Relaxed structures from a DFT study of a free-standing 0.51 nm thick (111) film of CoSi2 (Fm-3m); 5 atomic layers, both faces Si-terminated and cut 1.53 Å above the next Si layer

They can include metastable forms, forms that only their symmetry keeps from distorting, and reference structures, such as a clean host or a free molecule. Many lattices were held, and may come from another functional.

A film (1 Co and 4 Si atoms), relaxed in PBEsol:
5
Lattice="3.757 0 0 1.8785 3.2536 0 0 0 19.6" pbc="T T F"
Si 0 0 7.51
Si 1.878 1.085 8.908
Co 0 0 9.8
Si 3.757 2.169 10.692
Si 0 0 12.09

A film (1 Co and 4 Si atoms), relaxed in r2SCAN:
5
Lattice="3.757 0 0 1.8785 3.2536 0 0 0 19.6" pbc="T T F"
Si 0 0 7.519
Si 1.878 1.085 8.878
Co 0 0 9.8
Si 3.757 2.169 10.722
Si 0 0 12.081
